Relaxed structures from a DFT study of these cases:
- an O vacancy with added NH near the interface of amorphous HfO2 on amorphous In2O3
- an O vacancy near the interface of amorphous HfO2 on amorphous In2O3

They can include metastable forms and reference structures, such as a clean host or a free molecule. Learned potentials proposed many of the starting structures, and made any amorphous part.

A periodic cell (HHf40In52NO157, charge +3, net moment 1 μB), relaxed in r2SCAN:
251
Lattice="11 0 0 0 11 0 0 0 26.2338" pbc="T T T"
Hf 7.718 8.117 0.213
Hf 5.595 5.462 0.305
O 9.527 7.156 0.286
O 5.816 9.458 0.261
O 10.955 4.567 0.392
O 3.889 6.413 0.489
O 1.033 0.836 0.556
In 1.795 5.664 0.559
In 9.812 0.214 0.672
O 7.701 0.878 0.758
O 2.689 3.668 0.97
O 2.761 9.694 1.097
In 4.251 8.274 1.335
In 5.691 0.342 1.388
In 0.724 2.896 1.379
O 3.754 1.28 1.575
O 6.489 7.148 1.58
O 8.656 9.368 1.631
O 9.87 1.997 1.907
In 10.743 8.326 1.859
In 7.886 2.87 2.03
O 1.542 7.249 2.031
O 5.577 4.594 2.084
In 2.094 0.166 2.437
O 6.07 2.013 2.646
In 4.175 3.076 2.666
O 0.958 4.753 2.861
O 0.18 10.183 3.02
O 8.169 4.707 3.138
O 5.583 10.193 3.235
O 1.319 1.964 3.282
O 4.293 7.476 3.349
In 7.476 9.268 3.292
In 6.305 6.049 3.426
In 10.111 5.379 3.549
In 2.362 6.446 3.735
O 10.037 7.486 3.702
In 10.254 1.496 3.951
O 8.22 2.018 4.086
O 3.485 4.543 4.115
O 7.121 7.649 4.431
O 2.645 10.587 4.492
In 6.301 0.98 4.581
O 4.295 2.036 4.633
In 1.581 3.615 4.6
In 4.221 9.08 4.783
O 10.409 3.49 4.856
O 7.879 10.471 4.923
In 0.752 9.585 4.978
O 2.23 8.069 5.197
In 8.117 3.759 5.276
O 6.303 5.114 5.374
O 1.29 5.616 5.503
O 9.173 5.567 5.634
In 8.893 7.589 5.563
O 10.714 0.492 5.697
In 4.743 3.747 5.794
In 3.179 0.901 6.117
O 5.069 10.729 6.125
O 6.648 2.496 6.188
O 1.828 2.623 6.431
O 10.338 8.899 6.447
O 4.57 7.966 6.605
In 8.981 10.586 6.638
In 10.755 4.853 6.798
In 2.586 6.77 6.904
In 5.951 6.399 7.124
O 7.542 7.954 7.132
O 4.1 5.24 7.192
In 0.318 1.644 7.54
O 4.194 2.36 7.463
O 9.785 3.159 7.635
O 1.881 10.965 7.635
In 5.689 9.442 7.793
In 6.038 1.499 7.91
O 7.399 10.854 8.039
O 1.459 5.056 8.098
O 10.113 0.134 8.39
In 2.91 3.671 8.449
O 9.772 6.022 8.412
O 1.577 7.742 8.449
In 0.424 9.435 8.52
O 7.173 5.247 8.586
O 4.719 0.009 9.042
In 8.17 7.284 9.037
O 5.906 7.792 9.07
O 1.5 2.22 9.368
In 8.971 4.003 9.384
In 0.536 6.226 9.516
In 2.718 0.458 9.612
O 9.632 8.795 9.625
O 6.534 2.406 9.7
In 8.652 10.927 9.942
O 4.033 4.285 10.059
In 6.053 4.452 10.153
O 1.397 10.054 10.405
O 10.619 4.611 10.55
O 9.38 1.972 10.577
O 6.778 10.167 10.849
In 5.572 0.908 10.911
In 0.393 2.738 11.141
In 5.723 8.096 11.097
O 7.849 7.387 11.177
O 7.869 4.382 11.298
O 3.604 7.501 11.332
O 3.599 1.269 11.403
O 0.542 7.103 11.386
O 5.691 5.949 11.694
In 9.692 8.246 11.738
In 3.618 5.434 11.753
In 1.963 8.635 11.761
O 1.879 4.296 11.937
O 9.172 10.317 11.943
In 8.364 2.675 12.388
O 6.74 1.384 12.549
In 0.101 5.411 12.703
O 0.936 1.455 12.812
In 7.547 5.921 12.786
O 10.262 3.557 13.011
O 5.842 8.987 13.05
In 2.977 2.449 13.054
In 7.368 10.472 13.135
O 9.437 6.773 13.337
O 0.266 8.925 13.254
O 4.309 4.093 13.355
In 10.522 10.871 13.381
O 3.001 8.911 13.661
O 9.21 1.478 14.001
H 2.383 8.354 14.194
O 7.265 3.727 14.259
O 1.624 3.629 14.422
O 3.686 1.093 14.598
O 0.752 6.336 14.553
O 6.313 6.329 14.552
O 8.931 9.43 14.571
Hf 0.083 2.455 14.671
Hf 5.027 8.296 14.665
Hf 5.422 4.329 14.981
In 2.367 10.508 15.041
O 6.941 0.368 15.131
Hf 10.509 7.993 15.052
O 0.5 0.37 15.209
N 3.715 6.64 15.153
Hf 2.149 5.204 15.528
Hf 7.983 2.217 15.595
O 9.725 3.55 15.696
O 1.399 8.645 15.712
O 6.61 8.585 15.789
O 4.173 9.734 15.9
O 3.622 3.878 16.09
Hf 5.026 0.677 16.176
O 5.948 2.616 16.246
O 9.206 6.454 16.175
O 3.343 6.904 16.44
Hf 8.145 10.053 16.461
O 9.182 0.835 16.58
Hf 7.268 6.828 16.554
O 0.909 2.279 16.676
O 5.816 5.345 16.793
O 10.086 9.274 16.851
Hf 9.464 4.668 17.316
O 1.429 4.898 17.322
Hf 0.079 0.652 17.479
O 8.081 3.189 17.5
O 6.312 10.737 17.473
O 3.64 1.089 17.579
Hf 2.179 8.331 17.57
Hf 2.591 3.003 17.711
O 7.888 8.322 17.828
O 1.548 10.255 17.861
Hf 6.319 3.942 18.096
O 0.531 7.374 18.118
O 7.75 5.586 18.288
O 4.469 3.315 18.592
Hf 9.881 8.59 18.838
O 8.527 10.358 18.788
O 10.531 4.373 18.908
O 1.528 1.572 19.016
O 10.097 1.514 19.069
Hf 6.589 9.668 19.123
O 2.992 6.466 19.238
O 3.267 9.045 19.169
O 5.846 7.817 19.339
Hf 2.977 0.098 19.412
Hf 1.127 5.74 19.414
O 2.171 3.876 19.605
O 5.015 10.724 19.909
O 9.072 7.178 19.952
O 6.16 4.441 20.11
Hf 0.254 2.849 20.178
O 10.53 9.864 20.236
Hf 7.167 6.386 20.257
Hf 8.948 0.561 20.452
Hf 4.012 7.592 20.457
O 7.227 1.771 20.596
Hf 4.146 3.558 20.561
O 0.522 7.356 20.646
O 3.669 1.631 20.824
O 7.234 10.198 21.041
O 0.319 4.843 21.21
O 1.961 10.673 21.209
O 8.459 5.09 21.295
O 9.6 2.429 21.374
O 5.464 6.624 21.47
Hf 5.676 0.721 21.584
Hf 0.861 9.039 21.732
Hf 7.486 3.451 21.857
O 3.237 4.715 21.916
Hf 9.92 6.475 21.875
O 1.118 2.403 21.999
O 7.794 7.543 22.006
O 2.799 7.998 21.997
O 5.404 2.793 22.162
O 9.35 0.068 22.386
O 10.02 8.471 22.634
O 4.272 10.864 22.726
Hf 2.498 1.006 22.821
Hf 8.067 9.511 22.894
Hf 1.352 4.382 23.029
O 6.461 4.767 23.166
O 0.681 6.412 23.195
Hf 10.248 1.721 23.324
Hf 6.466 6.788 23.386
O 6.8 0.301 23.492
O 8.241 2.776 23.553
Hf 4.45 4.378 23.608
O 6.167 8.817 23.629
O 0.834 0.538 23.838
O 3.002 2.801 23.772
O 1.175 8.992 23.804
O 9.248 6.234 23.905
O 4.56 6.417 23.948
O 10.794 3.595 24.009
Hf 2.623 7.276 24
O 2.529 5.19 24.488
Hf 5.029 10.266 24.549
Hf 10.48 7.835 24.696
O 8.588 8.973 24.79
O 3.152 0.418 24.852
O 3.521 8.886 24.922
O 9.354 1.074 25.041
Hf 7.428 1.743 25.118
In 9.391 4.671 25.288
O 6.915 6.528 25.386
O 4.99 3.852 25.487
Hf 1.765 10.095 25.533
O 5.485 1.102 25.567
O 1.277 7.322 25.594
In 3.539 2.235 25.858
O 7.81 3.588 26.191
O 10.876 9.484 26.216

A periodic cell (HHf40In52NO157, charge +3, net moment 1 μB), relaxed in r2SCAN:
251
Lattice="11 0 0 0 11 0 0 0 26.2338" pbc="T T T"
Hf 7.712 8.129 0.216
Hf 5.599 5.458 0.295
O 9.523 7.17 0.303
O 5.818 9.471 0.272
O 10.947 4.565 0.391
O 3.889 6.411 0.48
O 1.034 0.834 0.559
In 1.787 5.664 0.571
In 9.805 0.216 0.667
O 7.698 0.886 0.757
O 2.686 3.673 0.962
O 2.768 9.694 1.108
In 4.259 8.27 1.33
In 5.688 0.347 1.395
In 0.723 2.891 1.372
O 3.75 1.286 1.576
O 6.481 7.16 1.587
O 8.654 9.379 1.639
O 9.871 1.995 1.904
In 10.735 8.332 1.869
In 7.888 2.868 2.026
O 1.532 7.251 2.039
O 5.573 4.594 2.075
In 2.098 0.165 2.443
O 6.072 2.017 2.65
In 4.177 3.075 2.663
O 0.96 4.747 2.85
O 0.181 10.184 3.031
O 8.17 4.703 3.135
O 5.586 10.192 3.241
O 1.317 1.959 3.278
O 4.294 7.469 3.347
In 7.474 9.255 3.296
In 6.301 6.046 3.421
In 10.114 5.376 3.54
In 2.365 6.442 3.729
O 10.023 7.481 3.703
In 10.257 1.48 3.944
O 8.225 2.005 4.079
O 3.486 4.537 4.111
O 7.109 7.642 4.441
O 2.651 10.576 4.49
In 6.304 0.97 4.576
O 4.293 2.024 4.627
In 1.584 3.605 4.591
O 10.412 3.483 4.847
In 4.227 9.071 4.782
O 7.88 10.459 4.927
In 0.758 9.577 4.985
O 2.236 8.061 5.193
In 8.114 3.749 5.26
O 6.299 5.098 5.36
O 1.282 5.609 5.483
O 9.168 5.556 5.63
In 8.888 7.577 5.567
O 10.712 0.478 5.693
In 4.743 3.73 5.789
In 3.184 0.887 6.112
O 5.077 10.719 6.13
O 6.651 2.485 6.178
O 1.828 2.603 6.418
O 10.336 8.883 6.448
O 4.574 7.953 6.606
In 8.982 10.572 6.64
In 10.753 4.823 6.773
In 2.592 6.748 6.883
In 5.95 6.38 7.105
O 7.533 7.937 7.139
O 4.102 5.224 7.182
In 0.324 1.614 7.526
O 4.198 2.343 7.457
O 9.785 3.128 7.616
O 1.884 10.928 7.614
In 5.694 9.418 7.798
In 6.042 1.472 7.889
O 7.402 10.829 8.045
O 1.465 5.023 8.061
O 10.12 0.108 8.39
O 9.762 5.996 8.406
O 1.577 7.718 8.418
In 2.911 3.643 8.45
In 0.423 9.408 8.51
O 7.168 5.236 8.562
In 8.151 7.253 9.042
O 4.723 10.992 9.03
O 5.902 7.781 9.097
O 1.512 2.169 9.343
In 8.982 3.978 9.356
In 0.545 6.195 9.468
In 2.723 0.408 9.597
O 9.605 8.789 9.622
O 6.542 2.393 9.673
O 4.047 4.276 10.041
In 8.651 10.884 9.95
In 6.066 4.436 10.133
O 1.415 9.997 10.388
O 10.672 4.533 10.488
O 9.383 1.902 10.562
In 5.561 0.918 10.884
O 6.765 10.176 10.864
In 0.405 2.638 11.12
In 5.723 8.04 11.13
O 7.839 7.337 11.193
O 7.904 4.353 11.252
O 0.535 7.068 11.326
O 3.59 1.233 11.397
O 3.607 7.44 11.397
O 5.701 5.882 11.716
In 9.684 8.206 11.708
In 3.624 5.364 11.774
In 1.966 8.594 11.778
O 1.914 4.168 11.889
O 9.123 10.264 12.009
In 8.381 2.638 12.345
O 6.694 1.432 12.545
In 0.134 5.321 12.572
O 0.927 1.389 12.82
In 7.55 5.829 12.817
O 10.277 3.496 12.953
In 2.968 2.39 13.066
O 5.835 8.972 13.062
In 7.3 10.507 13.105
O 0.261 8.883 13.179
O 9.464 6.699 13.3
O 4.278 4.059 13.411
In 10.494 10.808 13.446
O 2.989 8.9 13.706
O 9.194 1.462 13.985
O 7.255 3.833 14.216
H 2.392 8.288 14.192
O 0.88 6.327 14.293
O 1.618 3.62 14.401
O 6.292 6.356 14.564
O 3.651 1.058 14.65
Hf 0.1 2.42 14.657
Hf 5.048 8.257 14.691
O 9.074 9.349 14.727
Hf 10.536 7.83 14.906
Hf 5.398 4.368 15.011
O 6.96 0.354 15.11
O 0.5 0.364 15.228
N 3.683 6.618 15.224
In 2.345 10.444 15.169
Hf 2.038 5.205 15.533
Hf 7.997 2.281 15.561
O 9.744 3.577 15.597
O 1.293 8.542 15.738
O 6.625 8.596 15.814
O 4.196 9.699 15.93
Hf 5.077 0.643 16.14
O 9.26 6.5 16.114
O 5.943 2.639 16.189
O 3.518 3.945 16.186
O 3.266 6.839 16.501
Hf 8.205 10.106 16.512
O 9.162 0.932 16.573
Hf 7.317 6.853 16.572
O 0.939 2.308 16.677
O 5.834 5.375 16.813
O 0.837 5.183 17.112
Hf 9.658 4.72 17.225
O 10.188 9.673 17.153
O 8.135 3.272 17.414
Hf 0.07 0.604 17.492
O 6.332 10.738 17.472
O 3.738 1.084 17.611
Hf 2.163 8.311 17.602
Hf 2.684 2.83 17.695
O 1.749 10.31 17.702
O 7.986 8.36 17.812
Hf 6.405 3.981 18.1
O 0.48 7.515 18.222
O 7.809 5.643 18.279
O 4.545 3.318 18.586
Hf 9.873 8.678 18.931
O 8.441 10.406 18.891
O 1.532 1.497 19.027
O 10.438 4.352 18.992
O 10.097 1.497 19.079
Hf 6.553 9.685 19.149
O 2.894 6.477 19.179
O 3.234 9.02 19.236
O 5.842 7.812 19.318
Hf 2.988 0.062 19.437
O 2.13 3.899 19.433
Hf 1.014 5.769 19.398
O 5.012 10.752 19.912
O 9.083 7.198 20
Hf 0.261 2.844 20.145
O 6.205 4.465 20.107
Hf 7.195 6.405 20.248
O 10.55 9.933 20.306
Hf 8.925 0.608 20.489
Hf 4.172 3.566 20.532
Hf 3.978 7.519 20.45
O 7.216 1.804 20.613
O 0.515 7.372 20.7
O 3.665 1.655 20.812
O 7.18 10.218 21.094
O 0.344 4.864 21.207
O 1.993 10.666 21.232
O 8.461 5.121 21.333
O 9.607 2.46 21.381
O 5.475 6.625 21.462
Hf 5.674 0.742 21.6
Hf 0.875 9.049 21.77
Hf 7.49 3.483 21.87
O 3.237 4.732 21.86
Hf 9.916 6.502 21.908
O 1.126 2.422 21.982
O 7.79 7.58 22.023
O 2.813 7.981 22.005
O 5.399 2.83 22.148
O 9.315 0.103 22.419
O 10.022 8.5 22.667
O 4.274 10.89 22.738
Hf 2.494 1.026 22.82
Hf 8.059 9.531 22.918
Hf 1.353 4.396 23.01
O 6.462 4.782 23.184
O 0.672 6.424 23.219
Hf 10.249 1.743 23.326
Hf 6.466 6.804 23.383
O 6.79 0.332 23.52
O 8.243 2.804 23.567
Hf 4.444 4.398 23.586
O 6.169 8.833 23.663
O 0.827 0.548 23.823
O 3.005 2.82 23.756
O 1.192 8.998 23.826
O 9.237 6.257 23.93
O 4.559 6.435 23.934
O 10.8 3.618 24
Hf 2.628 7.284 24.017
O 2.541 5.199 24.464
Hf 5.027 10.285 24.561
Hf 10.482 7.846 24.719
O 8.592 9.002 24.816
O 3.142 0.436 24.856
O 3.527 8.897 24.94
O 9.36 1.113 25.055
Hf 7.424 1.759 25.123
In 9.385 4.671 25.285
O 6.907 6.546 25.389
O 4.986 3.863 25.465
O 5.477 1.12 25.584
O 1.279 7.321 25.61
Hf 1.773 10.106 25.551
In 3.544 2.251 25.853
O 7.792 3.611 26.199
O 10.882 9.49 26.226

A periodic cell (HHf40In52NO157, charge +2), relaxed in r2SCAN:
251
Lattice="11 0 0 0 11 0 0 0 26.2338" pbc="T T T"
Hf 7.725 8.125 0.2
Hf 5.617 5.45 0.291
O 9.534 7.167 0.29
O 5.833 9.47 0.271
O 10.962 4.565 0.378
In 1.807 5.66 0.526
O 3.909 6.406 0.483
O 1.04 0.833 0.567
In 9.819 0.217 0.664
O 7.707 0.889 0.759
O 2.692 3.668 0.973
O 2.774 9.677 1.115
In 4.281 8.265 1.327
In 5.696 0.346 1.393
In 0.725 2.898 1.384
O 3.753 1.277 1.581
O 6.496 7.159 1.587
O 8.659 9.374 1.634
O 9.873 1.996 1.911
In 10.737 8.318 1.86
In 7.887 2.864 2.025
O 1.521 7.217 2.026
O 5.577 4.592 2.079
In 2.096 0.157 2.442
O 6.07 2.013 2.654
In 4.176 3.072 2.665
O 0.941 4.723 2.863
O 0.184 10.168 3.027
O 8.165 4.695 3.142
O 5.588 10.186 3.24
O 1.315 1.948 3.288
O 4.293 7.463 3.348
In 7.478 9.249 3.29
In 6.299 6.042 3.425
In 10.107 5.375 3.554
In 2.36 6.429 3.721
O 10.012 7.482 3.703
In 10.251 1.481 3.951
O 8.216 1.998 4.085
O 3.478 4.531 4.114
O 7.102 7.642 4.441
O 2.645 10.57 4.495
In 6.297 0.961 4.585
O 4.29 2.02 4.634
In 1.573 3.599 4.601
In 4.222 9.063 4.787
O 10.398 3.474 4.864
O 7.87 10.449 4.933
In 0.747 9.571 4.986
O 2.225 8.051 5.183
In 8.106 3.74 5.272
O 6.292 5.095 5.373
O 1.266 5.606 5.483
O 9.159 5.554 5.631
In 8.873 7.575 5.577
O 10.699 0.471 5.696
In 4.735 3.726 5.797
In 3.174 0.882 6.12
O 5.066 10.709 6.136
O 6.643 2.471 6.194
O 1.817 2.593 6.42
O 10.321 8.883 6.449
O 4.556 7.947 6.614
In 8.964 10.571 6.652
In 10.738 4.826 6.787
In 2.574 6.745 6.883
In 5.931 6.373 7.136
O 7.517 7.929 7.147
O 4.084 5.221 7.182
In 0.309 1.617 7.532
O 4.182 2.347 7.466
O 9.765 3.13 7.621
O 1.868 10.932 7.62
In 5.671 9.409 7.823
In 6.022 1.474 7.915
O 1.453 5.023 8.064
O 7.382 10.826 8.065
O 10.098 0.115 8.395
O 9.75 6.006 8.403
O 1.549 7.718 8.409
In 2.905 3.651 8.475
In 0.402 9.411 8.518
O 7.15 5.215 8.581
O 4.701 10.988 9.034
In 8.133 7.246 9.056
O 5.884 7.76 9.107
O 1.492 2.18 9.349
In 8.957 3.97 9.37
In 0.533 6.193 9.479
In 2.701 0.417 9.607
O 9.582 8.799 9.62
O 6.496 2.381 9.708
In 8.62 10.883 9.968
O 4.025 4.321 10.055
In 6.043 4.438 10.174
O 1.392 10.004 10.385
O 10.644 4.543 10.487
O 9.354 1.907 10.57
In 5.539 0.879 10.916
O 6.707 10.111 10.886
In 0.379 2.661 11.13
O 7.836 7.321 11.19
In 5.712 8.043 11.165
O 7.883 4.343 11.263
O 0.523 7.074 11.33
O 3.568 1.239 11.397
O 3.586 7.462 11.352
O 5.692 5.9 11.75
In 9.665 8.217 11.708
In 3.612 5.402 11.814
In 1.948 8.602 11.779
O 1.893 4.209 11.883
O 9.079 10.275 12.005
In 8.338 2.632 12.372
O 6.704 1.355 12.551
In 0.124 5.341 12.602
O 0.922 1.41 12.815
In 7.559 5.814 12.845
O 10.257 3.512 12.947
In 2.962 2.426 13.064
O 0.218 8.918 13.156
O 5.8 8.904 13.155
In 7.269 10.428 13.167
O 9.457 6.725 13.297
O 4.31 4.033 13.37
In 10.459 10.845 13.428
O 2.961 8.927 13.694
O 9.186 1.488 13.998
O 7.235 3.819 14.207
H 2.346 8.34 14.195
O 1.618 3.66 14.399
O 0.802 6.327 14.351
O 3.665 1.084 14.636
O 6.463 6.352 14.609
Hf 0.092 2.466 14.659
O 8.97 9.358 14.702
Hf 4.923 8.178 14.764
Hf 10.494 7.851 14.908
Hf 5.32 4.482 15.033
N 3.826 6.37 14.973
O 6.933 0.369 15.134
In 2.319 10.519 15.088
O 0.466 0.402 15.208
Hf 2.097 5.271 15.522
Hf 7.966 2.319 15.562
O 9.742 3.615 15.602
O 1.251 8.613 15.648
O 6.488 8.575 15.922
O 4.075 9.708 15.984
Hf 5.065 0.664 16.152
O 5.929 2.66 16.225
O 3.508 3.909 16.185
O 9.302 6.532 16.157
O 3.382 6.916 16.348
Hf 8.183 10.126 16.519
O 9.142 0.94 16.575
Hf 7.311 6.862 16.567
O 0.921 2.318 16.681
O 5.828 5.407 16.862
O 10.186 9.665 17.103
Hf 9.664 4.738 17.244
O 0.951 5.202 17.176
O 8.146 3.29 17.414
Hf 2.281 8.385 17.406
Hf 0.056 0.615 17.477
O 6.319 10.762 17.496
O 3.739 1.102 17.631
O 1.75 10.346 17.65
Hf 2.668 2.846 17.695
O 8.024 8.376 17.804
Hf 6.398 3.98 18.09
O 0.647 7.571 18.195
O 7.838 5.638 18.281
O 4.535 3.34 18.582
Hf 9.956 8.656 18.884
O 8.468 10.414 18.878
O 1.519 1.477 19.031
O 10.476 4.369 18.99
O 10.09 1.521 19.072
Hf 6.588 9.676 19.141
O 3.233 8.978 19.16
O 5.887 7.803 19.315
Hf 2.983 0.041 19.4
Hf 1.104 5.784 19.359
O 3.046 6.297 19.357
O 2.133 3.857 19.461
O 5 10.69 19.928
O 9.116 7.204 19.976
Hf 0.269 2.853 20.14
O 6.223 4.457 20.109
Hf 7.226 6.4 20.226
O 10.586 9.931 20.268
Hf 4.028 7.549 20.447
Hf 8.939 0.608 20.474
Hf 4.166 3.587 20.519
O 7.224 1.797 20.607
O 0.538 7.377 20.664
O 3.696 1.652 20.783
O 7.194 10.222 21.086
O 0.369 4.875 21.204
O 2.02 10.661 21.224
O 8.479 5.121 21.331
O 9.611 2.464 21.382
O 5.505 6.619 21.464
Hf 5.665 0.743 21.57
Hf 0.898 9.045 21.744
Hf 7.497 3.481 21.857
O 3.234 4.695 21.907
Hf 9.949 6.497 21.875
O 1.133 2.417 21.987
O 7.812 7.584 22.009
O 2.836 7.991 22.003
O 5.404 2.83 22.145
O 9.338 0.095 22.405
O 10.045 8.498 22.647
O 4.288 10.9 22.743
Hf 2.499 1.022 22.818
Hf 8.074 9.528 22.901
Hf 1.364 4.398 23.006
O 6.48 4.77 23.195
O 0.694 6.434 23.211
Hf 10.259 1.743 23.317
Hf 6.486 6.795 23.363
O 6.805 0.322 23.525
O 8.248 2.795 23.561
Hf 4.461 4.38 23.589
O 6.185 8.823 23.66
O 0.838 0.55 23.826
O 3.015 2.803 23.78
O 1.209 9.004 23.81
O 9.258 6.257 23.914
O 4.575 6.421 23.929
O 10.804 3.615 23.997
Hf 2.65 7.284 23.998
O 2.54 5.2 24.482
Hf 5.045 10.284 24.553
Hf 10.498 7.845 24.696
O 8.61 8.998 24.803
O 3.152 0.417 24.864
O 3.548 8.886 24.938
O 9.37 1.109 25.052
Hf 7.434 1.75 25.112
In 9.393 4.672 25.274
O 6.921 6.541 25.384
O 4.989 3.855 25.478
Hf 1.787 10.083 25.548
O 5.485 1.116 25.585
O 1.3 7.345 25.6
In 3.543 2.239 25.857
O 7.8 3.613 26.197
O 10.89 9.489 26.223

A periodic cell (HHf40In52NO157, charge +4), relaxed in r2SCAN:
251
Lattice="11 0 0 0 11 0 0 0 26.2338" pbc="T T T"
O 7.733 3.719 0.024
O 10.85 9.503 0
Hf 7.708 8.117 0.249
Hf 5.776 5.361 0.348
O 9.533 7.176 0.299
O 5.776 9.403 0.312
O 10.978 4.566 0.402
O 4.026 6.313 0.426
In 1.861 5.628 0.479
O 0.995 0.839 0.572
In 9.764 0.23 0.672
O 7.663 0.925 0.75
O 2.701 3.657 0.977
O 2.726 9.704 1.094
In 4.111 8.191 1.267
In 5.675 0.294 1.43
In 0.721 2.893 1.394
O 3.744 1.262 1.593
O 6.664 6.983 1.58
O 8.63 9.405 1.63
In 10.795 8.29 1.847
O 9.853 1.998 1.924
O 1.661 7.229 1.963
In 7.863 2.85 2.074
O 5.602 4.518 2.132
In 2.087 0.157 2.458
O 6.07 1.952 2.689
In 4.184 3.03 2.699
O 0.974 4.744 2.875
O 0.205 10.126 3.018
O 8.174 4.663 3.181
O 1.311 1.946 3.285
O 4.335 7.436 3.299
In 7.491 9.24 3.308
O 5.6 10.171 3.289
In 10.112 5.342 3.545
In 6.307 6.011 3.452
In 2.387 6.393 3.706
O 10.069 7.453 3.681
In 10.254 1.478 3.963
O 8.224 1.981 4.126
O 3.503 4.506 4.128
O 7.128 7.621 4.44
O 2.662 10.547 4.491
In 6.311 0.934 4.618
In 1.6 3.585 4.606
O 4.296 1.993 4.659
In 4.247 9.036 4.762
O 10.428 3.467 4.859
O 7.898 10.427 4.942
In 0.772 9.536 4.972
O 2.262 8.022 5.161
In 8.125 3.72 5.313
O 6.311 5.065 5.39
O 1.31 5.591 5.494
O 9.183 5.54 5.639
In 8.901 7.556 5.559
O 10.728 0.441 5.684
In 4.757 3.688 5.818
In 3.187 0.848 6.122
O 6.65 2.451 6.229
O 5.086 10.69 6.16
O 1.836 2.572 6.425
O 10.354 8.846 6.446
O 4.579 7.914 6.598
In 8.995 10.545 6.644
In 10.778 4.809 6.763
In 2.603 6.725 6.879
In 5.946 6.339 7.123
O 7.529 7.9 7.134
O 4.101 5.187 7.189
In 0.327 1.586 7.517
O 4.19 2.296 7.497
O 9.782 3.106 7.58
O 1.884 10.891 7.612
In 5.693 9.36 7.814
In 6.023 1.399 7.92
O 1.46 4.989 8.073
O 7.409 10.775 8.058
O 10.13 0.074 8.379
O 9.783 5.984 8.401
O 1.603 7.683 8.445
In 2.915 3.624 8.458
In 0.432 9.37 8.489
O 7.173 5.172 8.561
In 8.162 7.223 9.018
O 5.899 7.712 9.118
O 4.716 10.904 9.054
O 1.517 2.148 9.341
In 8.993 3.995 9.29
In 0.565 6.157 9.494
In 2.718 0.37 9.581
O 9.616 8.762 9.616
O 6.472 2.291 9.734
In 8.649 10.819 9.937
O 4.031 4.367 10.025
In 6.043 4.351 10.113
O 1.388 9.971 10.378
O 9.421 1.822 10.526
O 10.634 4.526 10.496
In 5.549 0.782 10.939
O 6.779 10.069 10.867
In 0.394 2.652 11.081
O 7.898 4.21 11.165
O 7.897 7.251 11.153
In 5.788 8.022 11.167
O 3.571 1.155 11.386
O 0.564 7.017 11.37
O 3.672 7.465 11.628
In 9.688 8.189 11.688
In 3.677 5.364 11.823
O 5.784 5.845 11.772
In 1.959 8.592 11.766
O 1.909 4.223 11.856
O 9.096 10.258 12.029
In 8.383 2.498 12.245
O 6.697 1.33 12.598
In 0.184 5.308 12.64
In 7.684 5.646 12.677
O 0.904 1.424 12.796
O 10.203 3.531 12.943
In 2.931 2.351 13.002
O 5.799 9.02 13.11
O 4.36 3.853 13.231
O 0.138 8.82 13.16
In 7.347 10.441 13.242
O 9.379 6.689 13.335
In 10.523 10.808 13.397
O 2.791 9.247 13.668
O 9.162 1.488 13.971
O 7.233 3.962 14.185
H 2.143 8.685 14.168
O 1.603 3.648 14.341
O 4.812 6.265 14.49
Hf 0.035 2.505 14.643
O 0.619 6.194 14.558
Hf 4.74 8.385 14.621
O 3.725 1.121 14.662
N 3.469 6.664 14.67
O 8.967 9.399 14.822
Hf 10.339 7.79 14.936
Hf 5.288 4.172 14.951
O 6.972 0.387 15.217
O 0.372 0.465 15.183
In 2.262 10.74 15.209
Hf 7.979 2.34 15.517
Hf 2.08 5.202 15.539
O 9.702 3.667 15.644
O 1.095 8.667 15.59
O 6.385 8.245 15.723
O 3.581 3.877 16.02
O 3.978 9.707 16.008
Hf 5.046 0.656 16.211
O 5.945 2.591 16.197
O 3.293 6.924 16.191
O 9.115 6.577 16.329
O 9.196 1.07 16.554
O 0.958 2.37 16.618
O 6.029 5.32 16.604
Hf 8.257 10.286 16.618
Hf 7.138 7.054 17.057
Hf 2.212 8.465 17.245
Hf 9.404 4.738 17.317
O 10.223 9.836 17.317
O 8.046 3.231 17.448
O 1.595 4.976 17.41
Hf 0.07 0.73 17.514
O 1.785 10.491 17.464
O 6.176 10.512 17.452
O 3.796 1.191 17.677
Hf 2.588 3.023 17.741
O 8.169 8.575 17.878
O 0.674 7.436 18.046
Hf 6.332 4.022 18.084
O 7.772 5.538 18.446
O 4.447 3.534 18.53
O 10.58 4.456 18.835
O 8.226 10.797 18.792
O 6.063 7.632 18.888
Hf 10.115 8.555 18.937
O 1.522 1.565 18.998
O 2.981 9.051 19.046
O 10.091 1.614 19.097
Hf 6.634 9.628 19.164
Hf 2.98 0.109 19.353
Hf 1.252 5.808 19.397
O 3.129 6.409 19.518
O 2.162 3.85 19.628
O 8.972 7.31 20
O 4.897 10.264 20.101
Hf 0.23 2.94 20.177
O 6.126 4.48 20.159
O 10.491 9.985 20.243
Hf 7.169 6.393 20.375
Hf 3.964 7.897 20.443
Hf 8.906 0.669 20.462
Hf 4.173 3.595 20.538
O 0.434 7.507 20.529
O 3.879 1.592 20.618
O 7.155 1.816 20.652
O 7.238 10.208 21.089
O 0.335 4.923 21.169
O 1.957 10.766 21.195
O 8.508 5.1 21.295
O 9.567 2.514 21.407
O 5.511 7.071 21.356
Hf 5.663 0.683 21.616
Hf 0.839 9.144 21.745
Hf 7.447 3.502 21.876
O 3.226 4.677 21.918
Hf 9.919 6.527 21.881
O 1.131 2.457 21.971
O 2.735 8.134 21.953
O 7.84 7.514 22.14
O 5.357 2.818 22.226
O 9.327 0.135 22.417
O 10.019 8.535 22.641
O 4.222 10.947 22.778
Hf 2.443 1.058 22.864
Hf 8.095 9.561 22.922
Hf 1.356 4.425 23
O 6.378 4.945 22.974
O 0.765 6.499 23.072
Hf 10.202 1.791 23.349
Hf 6.336 6.938 23.404
O 6.77 0.413 23.505
O 8.188 2.925 23.62
Hf 4.43 4.407 23.588
O 6.149 8.948 23.622
O 0.785 0.602 23.848
O 2.971 2.834 23.799
O 4.439 6.487 23.758
O 1.157 9.067 23.813
O 9.396 6.248 23.941
O 10.801 3.65 23.994
Hf 2.561 7.326 23.96
O 2.504 5.223 24.493
Hf 4.976 10.309 24.59
Hf 10.461 7.89 24.716
O 8.576 9.005 24.815
O 3.102 0.459 24.885
O 3.494 8.909 24.938
O 9.301 1.171 25.062
Hf 7.36 1.814 25.133
In 9.403 4.692 25.32
O 6.883 6.579 25.323
O 5.066 3.835 25.425
O 5.45 1.093 25.62
O 1.256 7.328 25.579
Hf 1.728 10.141 25.565
In 3.557 2.264 25.873
